Relaxed structures: LaRu on amorphous HfO2

The learned potential PET-MAD made the oxide and the electrode by melting and quenching. DFT then relaxed the atoms toward forces of 0.1 eV/Å.

A periodic stack of oxide and electrode (Hf42La24O84Ru24), relaxed in r2SCAN:
174
Lattice="10.5 0 0 0 10.5 0 0 0 25.8919" pbc="T T T"
O 8.502 3.201 0.111
Hf 3.556 5.844 0.109
Hf 5.096 0.302 0.419
O 0.86 2.304 0.801
O 10.203 7.891 0.932
O 6.462 9.299 0.895
Hf 6.467 7.205 1.026
O 8.663 0.883 1.419
O 2.991 4.472 1.549
O 0.177 4.721 1.506
O 5.058 5.915 1.555
O 2.683 7.049 1.648
O 1.436 10.171 1.553
Hf 9.927 9.728 1.856
O 4.207 9.697 1.998
O 5.639 1.223 2.232
O 8.161 6.608 2.16
Hf 10.129 6.417 2.344
Hf 1.59 3.379 2.378
Hf 2.568 8.88 2.66
O 6.021 7.756 3.03
O 8.295 9.122 2.953
Hf 8.682 1.988 3.097
Hf 6.249 9.792 3.117
Hf 3.711 5.731 3.163
O 0.498 8.124 3.219
O 4.979 3.868 3.386
O 2.568 1.969 3.491
O 10.02 0.428 3.629
O 10.495 2.977 3.68
Hf 4.55 1.9 3.817
O 7.788 3.648 3.861
O 2.011 4.815 3.893
O 7.444 0.878 4.108
Hf 7.841 7.378 4.134
O 9.515 5.911 4.218
O 2.972 7.498 4.295
O 1.965 9.981 4.391
O 4.88 0.051 4.646
Hf 0.993 1.243 4.926
Hf 6.143 4.257 5.031
O 6.936 9.074 5.093
O 4.228 5.423 5.182
Hf 0.833 8.507 5.231
Hf 9.407 4.075 5.254
O 6.763 6.18 5.257
O 9.303 8.303 5.428
Hf 8.662 10.314 5.417
O 9.515 1.978 5.688
O 5.173 2.6 5.674
Hf 2.355 4.293 5.921
O 2.137 2.338 6.184
O 0.236 10.241 6.223
O 0.466 4.727 6.362
Hf 3.676 7.054 6.351
O 7.81 4.134 6.465
Hf 5.605 10.047 6.538
O 1.789 7.8 6.819
O 7.551 0.18 7.03
O 5.213 8.113 6.998
La 7.289 6.439 7.653
La 3.899 2.434 8.166
Ru 3.323 5.151 8.269
La 8.161 2.578 8.366
La 0.964 5.818 8.617
La 1.194 9.714 8.632
Ru 4.68 0.265 8.892
La 7.668 9.982 9.426
Ru 8.362 7.186 9.543
La 4.418 8.002 9.621
Ru 8.599 4.492 9.877
Ru 10.42 8.426 10.539
Ru 9.399 0.354 10.909
La 5.885 5.167 10.876
Ru 2.333 7.881 10.882
Ru 3.287 3.471 11.213
La 0.694 2.617 11.419
La 3.433 0.282 11.479
La 6.073 1.915 12.03
Ru 8.349 3.191 12.069
La 9.555 5.944 12.082
La 2.417 5.612 12.423
La 7.656 8.822 12.698
Ru 9.145 1.191 13.358
La 0.68 9.111 13.394
Ru 3.14 1.859 13.525
Ru 6.833 4.784 13.55
Ru 4.439 4.092 13.681
La 4.536 7.8 13.687
Ru 5.085 10.449 14.283
Ru 0.709 1.057 14.501
Ru 8.49 6.609 14.617
Ru 7.351 0.548 14.765
Ru 0.339 6.438 14.796
La 8.731 3.611 15.119
Ru 2.864 10.264 15.312
La 1.633 3.532 15.418
Ru 6.819 8.521 15.427
Ru 2.46 7.576 15.56
Ru 3.899 5.545 15.736
Ru 6.273 5.993 15.733
La 5 2.29 15.927
La 8.934 10.133 16.546
La 4.841 8.549 17.174
La 1.757 0.177 17.414
La 0.848 6.582 17.486
Ru 3.156 4.349 17.661
La 6.239 5.308 18.14
O 5.349 1.577 18.565
O 8.165 0.161 18.964
Hf 4.053 2.847 19.428
O 10.379 5.275 19.396
O 5.652 9.143 19.408
Hf 0.988 3.539 19.631
O 4.869 6.674 19.732
O 7.513 6.749 19.659
Hf 6.376 0.423 19.825
O 2.743 4.575 19.848
Hf 9.867 0.172 20.008
O 2.429 1.948 20.187
O 10.045 2.184 20.249
O 1.349 10.066 20.422
O 5.284 4.132 20.571
Hf 9.094 6.127 20.657
O 9.639 8.577 20.74
Hf 6.18 7.798 20.832
O 7.068 1.739 21.237
Hf 3.844 5.702 21.155
O 8.451 4.285 21.254
O 4.728 0.641 21.381
Hf 1.103 8.289 21.458
Hf 2.788 0.536 21.634
O 2.088 6.538 21.582
O 6.896 9.638 21.689
O 0.821 3.733 21.796
Hf 6.662 3.57 21.867
O 9.496 0.484 22.018
O 7.775 7.173 22.22
O 2.851 9.098 22.232
Hf 9.664 2.577 22.312
O 10.242 6.475 22.312
O 4.816 7.247 22.319
O 3.297 4.491 22.749
Hf 8.741 9.074 22.702
Hf 6.246 0.715 23.066
Hf 1.269 5.257 23.111
O 0.323 8.949 23.134
O 5.303 2.606 23.237
O 2.372 1.404 23.384
O 6.854 4.861 23.379
O 7.827 2.407 23.501
O 9.694 4.274 23.64
Hf 8.544 6.079 23.892
Hf 3.842 8.337 23.895
O 7.799 10.308 24.024
Hf 3.517 2.996 24.162
O 4.951 10.053 24.216
O 10.369 1.924 24.365
O 2.386 6.829 24.405
O 8.926 7.963 24.422
O 1.883 4.097 24.811
O 0.023 6.004 24.939
Hf 6.705 3.75 25.045
Hf 0.493 8.048 24.996
O 2.25 9.322 25.007
Hf 8.621 1.162 25.278
O 4.726 4.206 25.327
Hf 1.508 0.7 25.439
O 6.441 1.584 25.435
O 4.87 7.333 25.358
Hf 10.416 3.839 25.552
O 7.414 5.731 25.603
O 10.146 10.163 25.622
O 3.438 1.478 25.762

A periodic stack of oxide and electrode (Hf42La24O84Ru24), relaxed in r2SCAN:
174
Lattice="10.5 0 0 0 10.5 0 0 0 25.6158" pbc="T T T"
O 6.596 8.732 0.06
Hf 7.474 0.036 0.206
O 4.443 1.199 0.243
O 9.236 7.848 0.294
O 7.237 1.982 0.442
O 0.896 5.64 0.834
Hf 2.282 7.341 0.821
O 3.646 9.002 0.969
O 5.725 3.792 1.36
O 9.059 10.272 1.404
O 2.219 0.833 1.595
O 9.621 3.119 1.617
O 3.951 6.48 1.581
O 6.828 6.602 1.608
Hf 5.366 8.116 1.659
Hf 0.164 1.194 1.826
O 6.025 10.043 2.103
Hf 4.261 0.937 2.346
O 1.251 8.1 2.348
Hf 9.739 8.4 2.27
Hf 7.525 2.851 2.371
Hf 4.346 4.726 2.489
O 3.561 2.829 2.628
Hf 10.497 4.715 2.611
O 9.341 6.384 2.614
O 6.107 1.697 3.18
O 2.11 4.85 3.236
O 0.23 10.207 3.287
O 8.586 1.438 3.525
O 0.65 2.351 3.52
O 8.128 4.365 3.584
Hf 7.354 6.378 3.646
O 8.226 8.567 3.625
O 5.707 7.852 3.69
O 3.282 0.017 3.826
O 5.578 5.141 3.879
Hf 7.093 10.431 3.955
Hf 2.42 3.009 4.328
Hf 1.781 9.115 4.321
O 2.965 7.397 4.546
O 0.054 4.792 4.711
O 0.287 7.608 4.774
Hf 10.139 1.071 5.007
O 4.314 2.483 5.024
Hf 1.581 6.085 5.288
O 5.594 10.299 5.256
O 8.246 6.423 5.482
Hf 4.754 8.111 5.571
O 8.421 10.383 5.573
O 1.836 1.563 5.751
Hf 8.798 4.241 5.751
O 2.748 4.399 5.809
O 0.38 9.834 5.769
Hf 9.153 8.399 5.883
Hf 3.891 0.773 6.092
O 3.055 9.351 6.066
O 9.662 2.529 6.306
Hf 4.878 4.038 6.334
O 6.897 3.965 6.33
O 4.941 6.229 6.373
O 1.538 6.552 7.207
O 4.047 2.401 7.529
La 1.494 3.077 7.763
La 7.026 6.222 7.845
La 6.969 10.039 7.782
La 1.321 9.503 7.96
Ru 4.283 9.253 8.069
La 3.583 6.44 8.507
Ru 9.176 8.725 8.787
Ru 4.501 3.956 9.08
La 0.007 6.25 9.18
La 8.603 2.6 9.456
La 3.98 1.123 9.712
Ru 1.167 1.91 10.113
Ru 5.545 8.494 10.131
Ru 7.823 7.47 10.376
Ru 2.32 4.253 10.546
Ru 0.679 9.887 10.469
Ru 2.807 8.5 10.558
Ru 6.321 3.82 10.655
Ru 10.223 4.022 10.942
Ru 8.113 5.317 11.465
Ru 2.32 6.378 11.603
La 5.197 6.213 11.763
Ru 5.917 1.62 11.95
La 7.104 9.787 12.065
La 10.42 8.142 12.414
La 0.16 1.357 12.623
La 3.582 3.005 12.944
La 3.488 9.469 12.872
La 7.38 3.124 13.445
La 0.432 5.017 13.611
Ru 7.883 6.551 13.63
Ru 6.222 8.269 14.817
Ru 0.917 1.971 14.899
Ru 1.516 9.934 14.851
La 3.611 6.345 15.009
Ru 0.88 7.678 15.419
Ru 2.711 4.146 15.51
Ru 6.762 5.276 15.542
La 9.126 9.681 15.515
Ru 9.306 6.549 15.665
La 5.371 10.435 15.652
Ru 3.522 1.449 15.814
La 9.221 3.164 16.419
La 5.439 3.76 16.823
Ru 1.484 2.359 17.283
La 6.875 7.357 17.552
La 1.825 9.865 17.563
La 1.372 5.246 17.784
O 8.781 2.827 18.839
O 6.712 9.775 18.768
Hf 3.526 1.887 18.856
O 5.687 2.204 19.006
Hf 7.473 1.195 19.132
O 3.707 10.418 19.219
O 1.938 3.064 19.299
O 4.828 7.707 19.43
O 0.761 0.066 19.639
Hf 0.198 2.028 19.584
O 5.036 4.597 19.573
Hf 8.429 4.746 19.713
O 10.385 4.899 19.708
O 7.39 6.477 19.761
O 2.294 6.039 19.931
Hf 5.271 9.544 20.056
Hf 4.16 6.136 20.474
O 9.661 7.673 20.535
O 8.937 0.802 20.58
O 6.28 0.812 20.993
Hf 5.425 3.099 20.987
O 7.451 3.512 20.979
Hf 10.444 9.47 21.036
O 3.671 2.113 21.078
Hf 0.585 6.206 21.128
O 1.565 8.149 21.299
Hf 7.819 7.315 21.57
O 0.825 2.208 21.72
O 8.953 5.491 21.746
O 6.12 8.623 21.754
O 4.071 4.472 21.931
O 8.67 9.333 22.15
O 6.39 5.771 22.334
Hf 7.721 0.748 22.434
O 3.944 7.107 22.392
Hf 2.495 3.062 22.511
O 1.441 4.97 22.472
O 0.584 9.958 22.934
Hf 7.782 4.221 22.998
O 8.817 2.375 23.075
O 6.171 2.738 23.067
Hf 2.262 8.077 23.198
O 0.239 7.136 23.267
Hf 0.153 1.541 23.643
Hf 4.64 5.522 23.644
O 2.404 1.442 23.744
O 7.879 7.67 23.689
Hf 5.577 8.745 23.71
O 3.693 9.416 23.809
O 6.407 0.079 23.899
Hf 9.72 8.732 24.12
O 8.889 0.127 24.317
O 0.757 3.355 24.274
O 3.873 3.807 24.43
Hf 0.564 5.279 24.438
O 8.993 5.224 24.513
O 2.571 6.438 24.512
O 6.503 4.711 24.645
O 5.407 6.993 24.783
Hf 5.49 2.817 25.119
O 1.412 8.761 25.084
Hf 2.59 0.171 25.321
Hf 7.502 6.523 25.319
O 0.57 0.817 25.474

A periodic stack of oxide and electrode (Hf42La24O84Ru24), relaxed in r2SCAN:
174
Lattice="10.5 0 0 0 10.5 0 0 0 25.6586" pbc="T T T"
Hf 3.848 6.827 0.093
O 0.908 0.711 0.202
Hf 1.21 4.809 0.437
O 7.494 2.909 0.604
Hf 6.15 9.446 0.567
O 10.315 6.537 0.777
O 10.338 3.24 0.945
O 7.73 5.618 1.034
O 4.339 2.588 1.103
O 7.549 8.068 1.367
Hf 6.202 1.69 1.506
O 4.75 5.573 1.547
O 2.224 6.391 1.472
O 4.628 0.022 1.575
O 2.189 9.207 1.577
O 4.981 7.994 1.679
O 9.967 9.423 1.777
Hf 10.322 1.067 1.924
Hf 8.707 4.059 1.911
O 7.329 0 1.951
O 2.322 3.997 2.127
Hf 0.758 7.812 2.129
Hf 6.408 6.463 2.347
O 1.459 1.511 2.85
O 8.794 2.263 2.938
Hf 3.804 9.282 2.921
Hf 3.389 2.413 2.971
O 9.936 5.17 3.081
Hf 3.289 5.595 3.147
Hf 8.487 9.252 3.295
O 5.45 1.813 3.393
O 7.275 4.775 3.418
O 2.467 7.717 3.575
O 10.023 0.244 3.906
O 4.255 3.943 3.921
O 7.53 7.494 3.872
O 10.172 7.739 3.86
O 3.351 0.419 4.089
O 5.101 6.276 4.089
O 5.279 9.18 4.35
O 7.589 0.15 4.516
Hf 8.926 5.997 4.569
Hf 1.335 0.724 4.835
O 1.998 5.422 4.758
Hf 5.616 0.61 5.029
Hf 8.688 1.904 5.001
Hf 5.949 4.361 5.034
O 2.295 2.62 5.138
O 9.208 3.955 5.298
O 6.801 2.568 5.521
Hf 1.603 7.404 5.485
Hf 0.731 4.029 5.62
Hf 5.702 7.646 5.703
O 1.329 9.441 5.788
O 0.015 1.85 5.937
O 7.045 5.89 5.919
O 3.599 7.614 6.04
O 10.41 6.144 6.068
O 4.544 1.245 6.609
Ru 7.695 9.879 6.559
O 4.751 4.279 6.702
Hf 3.411 2.867 7.038
O 1.516 3.913 7.402
La 9.841 10.012 7.574
La 3.496 9.278 7.776
La 8.469 6.758 8.008
Ru 6.026 8.597 8.178
La 6.487 1.447 8.339
La 5.15 5.542 8.847
La 1.462 6.064 8.882
La 1.244 2.511 9.505
Ru 3.663 2.619 9.71
Ru 9.606 7.443 9.895
Ru 4.176 7.401 10.426
Ru 5.845 3.071 10.704
La 8.572 4.165 10.932
La 6.825 7.937 11.003
La 4.354 0.01 11.133
Ru 0.528 5.224 11.118
La 9.435 10.189 11.462
La 1.881 8.155 11.792
Ru 7.115 1.353 11.904
La 3.223 4.802 11.968
Ru 6.201 5.264 12.289
La 1.513 1.674 13.089
Ru 5.818 10.1 13.321
Ru 8.825 2.27 13.373
Ru 0.045 4.266 13.52
Ru 10.416 10.041 13.747
La 9.63 6.912 13.825
La 5.572 2.62 13.915
Ru 7.874 4.623 13.99
La 5.067 7.167 14.11
Ru 2.199 6.195 14.245
Ru 3.602 10.355 14.446
Ru 2.022 8.565 14.643
La 7.983 10.359 14.94
Ru 1.953 3.893 15.189
Ru 10.438 2.1 15.443
Ru 3.086 1.739 15.862
Ru 7.848 3.009 15.917
Ru 9.982 4.688 16.026
La 1 10.192 16.786
La 4.77 3.842 16.884
La 1.915 6.327 17.095
La 5.027 10.274 17.101
Ru 1.328 3.031 17.479
La 8.583 5.993 17.499
La 8.612 2.184 18.04
Ru 3.045 1.064 18.383
O 4.436 4.451 19.074
O 0.436 6.326 19.112
O 6.452 6.065 19.151
O 0.293 9.707 19.17
O 3.479 7.411 19.321
O 0.119 2.25 19.434
O 8.529 7.898 19.436
O 8.76 4.326 19.491
Hf 0.444 4.262 19.573
O 6.235 2.454 19.765
O 5.643 9.41 19.759
O 8.437 0.776 20.115
Hf 3.956 2.686 20.081
Hf 3.441 9.269 20.141
Hf 6.887 4.374 20.22
Hf 10.401 7.958 20.196
Hf 6.8 7.669 20.283
O 2.288 0.635 20.534
Hf 0.044 0.624 20.574
O 2.392 4.247 20.606
Hf 3.768 5.856 20.559
Hf 6.551 0.618 20.81
O 1.707 8.421 21.161
O 4.687 1.305 21.442
O 5.117 4.538 21.471
O 7.522 6.025 21.532
O 0.122 4.093 21.694
O 5.161 7.082 21.666
O 9.785 9.554 21.75
O 10.136 6.839 21.903
O 6.979 9.023 21.963
O 4.008 9.516 22.191
O 7.52 3.764 22.329
O 2.58 6.201 22.313
Hf 2.895 0.829 22.509
O 0.777 1.495 22.5
O 7.264 0.92 22.671
Hf 1.81 4.41 22.742
Hf 9.211 5.113 22.699
O 3.217 2.919 22.764
Hf 6.144 5.262 23.049
Hf 1.122 7.76 23.094
Hf 5.366 8.444 23.171
Hf 8.527 9.694 23.279
O 1.691 9.784 23.503
O 9.249 3.298 24.026
O 0.483 5.514 23.997
Hf 7.425 2.329 24.14
O 7.916 5.911 24.096
O 5.668 3.585 24.194
O 5.202 6.621 24.244
O 9.762 8.284 24.203
Hf 0.131 1.881 24.344
O 8.953 0.739 24.537
O 3.402 1.026 24.533
O 7.109 8.689 24.517
O 1.624 3.239 24.706
Hf 3.821 3.02 24.843
O 2.205 7.742 24.876
O 4.443 8.952 24.99
O 3.123 5.002 25.051
O 6.25 0.846 25.288
Hf 2.501 9.87 25.316
Hf 8.599 7.149 25.505

A periodic stack of oxide and electrode (Hf42La24O84Ru24), relaxed in r2SCAN:
174
Lattice="10.5 0 0 0 10.5 0 0 0 25.5934" pbc="T T T"
O 9.493 0.364 0.017
Hf 0.552 6.072 0.145
O 4.654 0.139 0.242
Hf 5.875 4.238 0.155
O 8.987 8.427 0.164
Hf 3.202 1.63 0.363
Hf 3.696 7.012 0.639
O 1.247 1.153 0.675
Hf 7.525 7.038 0.742
O 8.831 2.867 1.022
O 0.651 4.138 1.234
O 7.19 10.308 1.181
O 9.387 6.096 1.264
O 5.576 7.646 1.311
O 4.319 5.22 1.441
O 1.954 6.37 1.57
O 0.706 9.257 1.641
O 6.969 5.233 1.68
O 3.332 8.671 1.698
O 5.749 2.944 1.814
O 2.977 2.892 1.921
Hf 9.224 9.412 2.018
Hf 5.229 9.664 1.96
Hf 7.453 1.733 2.151
Hf 9.363 4.334 2.401
O 3.521 0.558 2.452
O 7.861 8.028 2.56
Hf 2.48 4.659 2.721
Hf 2.113 9.755 3.04
O 8.88 0.557 3.091
Hf 5.525 5.02 3.229
O 5.98 0.862 3.309
Hf 4.332 2.308 3.478
O 8.046 3.089 3.509
O 0.26 3.799 3.866
O 8.788 5.61 3.893
O 5.09 9.069 3.872
O 3.689 5.9 3.997
O 9.915 8.749 3.978
O 1.044 0.576 4.207
O 6.221 6.616 4.481
Hf 8.091 7.454 4.484
O 2.779 3.504 4.632
O 2.495 8.554 4.603
O 5.701 3.576 4.679
O 1.136 6.152 4.67
Hf 9.244 0.029 5.072
Hf 4.481 7.567 5.076
O 4.101 1.19 5.208
Hf 1.148 2.294 5.222
O 7.626 9.158 5.398
Hf 5.711 10.47 5.372
Hf 10.008 5.088 5.451
O 7.472 1.016 5.573
Hf 7.523 3.009 5.574
O 9.72 1.998 5.734
Hf 0.781 8.036 5.652
Hf 2.574 5.313 5.892
O 9.491 6.992 6.03
O 8.403 4.496 6.546
O 4.982 8.879 6.493
O 10.379 9.647 6.534
O 0.95 4.142 6.555
O 4.223 6.158 6.591
La 4.436 2.748 7.142
O 1.71 7.026 7.083
Ru 6.547 1.511 7.606
La 9.706 1.017 8.279
La 6.585 8.884 8.366
La 7.529 4.52 8.854
La 3.622 6.788 8.968
La 10.253 7.513 9.047
La 1.374 3.695 9.08
La 2.823 0.038 9.386
Ru 5.664 1.314 9.922
Ru 6.809 7.105 10.097
Ru 4.853 9.424 10.528
Ru 0.027 0.831 10.571
Ru 7.913 1.669 10.556
Ru 0.878 6.271 10.573
Ru 9.433 3.554 10.685
Ru 3.9 2.606 10.819
Ru 3.32 5.026 11.026
Ru 1.833 2.068 11.81
La 7.682 9.488 11.752
La 6.522 3.661 12.118
Ru 0.605 4.022 12.426
La 8.919 6.249 12.359
La 1.163 8.993 12.432
La 4.848 7.169 12.509
Ru 1.925 6.028 12.973
La 4.447 0.414 13.165
La 9.362 1.599 13.328
La 3.669 3.949 13.943
Ru 9.154 9.185 14.236
Ru 8.966 4.341 14.397
Ru 7.017 7.991 14.656
Ru 2.662 7.144 14.931
Ru 6.772 2.616 15.034
Ru 0.931 4.662 15.014
Ru 6.861 5.63 14.973
Ru 2.19 9.599 15.158
Ru 4.797 8.5 15.433
Ru 4.233 1.013 15.541
La 1.615 1.67 15.492
La 10.21 7.42 15.818
Ru 4.585 5.875 15.956
La 7.15 0.447 16.131
La 9.063 3.804 16.972
La 5.404 3.377 17.272
La 2.089 5.153 17.458
La 6.188 7.285 17.633
La 2.739 9.399 17.613
O 8.72 1.328 18.113
O 0.246 9.036 18.726
Hf 10.307 0.435 19.106
O 7.848 3.871 19.303
O 3.409 3.802 19.392
O 5.63 1.941 19.636
O 0.616 5.209 19.562
O 3.37 7.308 19.636
Hf 0.084 7.259 19.671
Hf 7.634 1.938 19.754
O 6.026 8.804 19.777
O 5.791 5.691 19.861
O 8.595 7.255 20.002
O 3.341 0.025 20.21
O 8.484 10.403 20.298
Hf 3.796 2.092 20.399
Hf 3.926 5.479 20.419
O 9.772 2.237 20.502
Hf 7.624 5.37 20.651
Hf 4.244 8.762 20.724
O 0.529 0.072 20.995
Hf 0.579 3.858 20.963
Hf 7.503 8.749 21.135
O 0.901 7.428 21.472
O 1.973 2.354 21.6
O 9.428 4.745 21.746
O 7.436 1.703 21.81
O 4.405 3.533 21.921
O 2.148 5.05 21.983
Hf 9.405 0.864 22.111
O 4.175 6.724 22.081
O 7.283 6.912 22.096
O 6.885 4.284 22.192
Hf 2.068 0.405 22.271
O 5.654 8.904 22.315
O 2.947 9.039 22.375
O 4.24 0.999 22.467
O 8.454 9.674 22.818
Hf 2.187 7.162 22.928
Hf 5.912 2.357 22.959
O 0.398 0.294 23.436
Hf 5.802 6.899 23.448
Hf 8.476 4.271 23.534
O 9.481 2.439 23.552
Hf 3.159 4.108 23.589
Hf 4.598 9.912 23.894
O 6.33 0.56 23.976
O 4.81 5.297 24.328
O 2.647 0.071 24.403
O 4.062 7.927 24.426
O 7.031 3.122 24.506
O 2.336 5.742 24.545
O 1.936 2.881 24.566
O 10.148 4.709 24.551
O 1.053 7.894 24.583
O 4.48 2.822 24.741
O 7.292 5.726 24.696
O 6.651 8.301 24.693
Hf 7.823 9.938 24.75
Hf 0.792 9.88 25.21
Hf 0.032 2.594 25.406

A periodic stack of oxide and electrode (Hf42La24O84Ru24), relaxed in r2SCAN:
174
Lattice="10.5 0 0 0 10.5 0 0 0 26.3402" pbc="T T T"
Hf 1.234 1.615 0.205
Hf 10.32 9.061 0.231
Hf 7.706 1.581 0.532
O 9.665 2.491 0.555
O 7.801 5.438 0.635
O 5.689 2.391 0.717
O 8.936 7.87 1.082
O 1.245 10.258 1.059
O 8.904 10.458 1.111
O 10.382 4.86 1.372
O 6.301 10.458 1.392
O 2.518 5.58 1.451
O 0.908 7.829 1.606
O 3.794 9.515 1.619
O 6.631 7.513 1.657
O 5.532 4.84 1.819
O 1.112 2.359 2.083
O 7.705 2.946 2.154
Hf 7.826 9.156 2.24
Hf 9.703 3.277 2.597
Hf 1.023 5.928 2.614
Hf 2.032 9.154 2.64
O 3.845 1.536 2.702
Hf 5.473 2.975 2.72
Hf 7.143 5.758 2.667
Hf 4.967 10.37 3.109
O 8.988 5.078 3.515
O 1.274 0.166 3.67
Hf 2.225 2.412 3.698
O 1.071 4.193 3.779
O 6.456 9.261 3.804
O 6.147 1.459 3.938
O 9.085 9.415 3.874
O 3.871 3.642 3.988
O 1.326 7.494 4.088
O 9.212 2.036 4.157
O 3.632 9.268 4.215
O 6.461 4.226 4.254
O 7.405 6.9 4.369
Hf 10.193 0.41 4.877
O 4.517 6.367 5.308
O 1.213 1.976 5.402
Hf 7.373 2.231 5.415
Hf 7.595 8.756 5.39
Hf 8.604 5.574 5.536
Hf 4.734 4.439 5.596
Hf 4.101 8.166 5.832
Hf 0.593 7.611 5.949
O 8.123 0.35 5.959
O 8.57 3.681 6.248
O 0.138 5.572 6.185
O 9.003 7.521 6.234
O 0.221 9.597 6.324
O 5.779 2.874 6.494
Hf 1 3.663 6.507
O 5.938 8.68 6.493
O 2.959 4.124 6.65
O 2.369 7.743 6.825
La 1.899 10.19 8.23
La 8.939 10.276 8.376
La 4.326 2.5 8.529
Ru 0.346 2.438 8.697
La 2.387 5.962 8.884
La 5.377 9.167 8.944
La 8.649 3.394 8.963
Ru 7.2 0.402 9.815
Ru 1.086 8.564 10.522
La 5.784 5.737 10.587
Ru 4.117 3.919 10.706
Ru 3.251 10.242 10.661
La 9.761 6.797 10.826
Ru 5.096 1.288 11.005
La 1.353 2.891 11.053
Ru 3.632 7.852 11.229
Ru 2.044 5.798 11.417
La 10.2 10.446 11.701
Ru 8.48 4.571 12.074
La 6.747 2.701 12.312
La 6.638 9.24 12.471
Ru 9.718 2.67 13.307
Ru 4.67 7.495 13.306
Ru 0.337 4.981 13.369
La 3.633 0.487 13.545
Ru 6.618 5.998 13.543
La 3.515 4.583 13.59
Ru 8.937 6.666 13.65
La 1.535 7.788 13.722
Ru 9.209 9.176 14.217
Ru 8.419 0.894 14.278
Ru 1.365 2.751 14.669
Ru 4.224 9.093 15.212
La 8.464 4.023 15.457
Ru 5.429 5.385 15.538
Ru 6.187 0.635 15.621
La 0.598 0.686 15.703
Ru 0.989 5.683 15.715
La 6.659 7.966 15.919
Ru 9.842 7.635 15.98
Ru 3.388 6.482 16.266
La 4.748 2.485 16.685
La 1.327 3.833 17.448
La 7.763 0.727 17.517
La 2.074 8.089 17.545
Ru 6.693 4.821 17.621
La 9.147 6.476 18.025
La 4.776 5.594 19.086
Hf 1.634 0.456 19.485
O 1.994 2.384 19.458
O 9.557 4.503 19.736
O 0.629 6.81 19.74
O 8.553 8.187 19.747
O 7.469 2.122 20.029
Hf 7.645 4.183 19.993
O 4.726 3.161 20.148
O 5.05 7.914 20.09
O 3.788 0.457 20.229
O 1.972 9.028 20.174
O 6.703 10.21 20.162
O 10.254 10.48 20.162
Hf 10.343 8.389 20.741
Hf 5.58 1.4 20.822
O 2.593 5.008 20.813
O 6.906 6.024 20.948
Hf 8.525 0.64 21.023
Hf 0.358 5.268 21.046
Hf 6.959 8.171 20.979
Hf 3.848 9.083 21.056
Hf 2.922 2.906 21.196
O 0.85 3.353 21.744
O 9.5 6.722 21.853
O 8.314 9.425 22.099
O 7.688 3.934 22.157
O 6.93 1.107 22.443
O 4.389 1.917 22.356
O 5.315 9.392 22.507
O 9.425 1.549 22.556
O 3.05 8.068 22.64
O 0.419 8.783 22.641
Hf 2.961 5.727 22.715
O 4.897 6.138 22.656
O 2.002 0.955 22.762
O 1.021 5.938 22.907
Hf 6.822 5.579 22.997
O 6.852 7.666 23.138
O 2.973 3.782 23.222
Hf 0.577 2.322 23.421
Hf 7.807 2.557 23.686
Hf 10.105 7.135 23.846
Hf 1.768 9.686 23.824
Hf 7.109 9.883 23.78
O 5.91 3.695 24.014
Hf 4.734 7.769 24.037
O 9.568 3.493 24.116
Hf 4.24 2.47 24.305
O 8.408 5.935 24.486
O 5.479 0.867 24.672
O 3.178 6.413 24.695
O 0.547 0.567 24.919
O 8 0.826 24.922
O 8.75 8.565 24.928
O 3.52 9.255 24.905
O 0.879 8.341 25.052
O 5.855 6.221 25.182
O 1.305 3.311 25.368
O 0.332 5.859 25.361
O 6.048 8.866 25.368
O 7.626 3.307 25.658
O 3.179 1.322 25.841
O 3.964 4.004 25.765
Hf 9.433 4.475 25.9
Hf 2.254 5.131 25.896
Hf 7.458 7.299 25.985
Hf 5.923 4.37 26.187
Hf 4.607 10.366 26.19
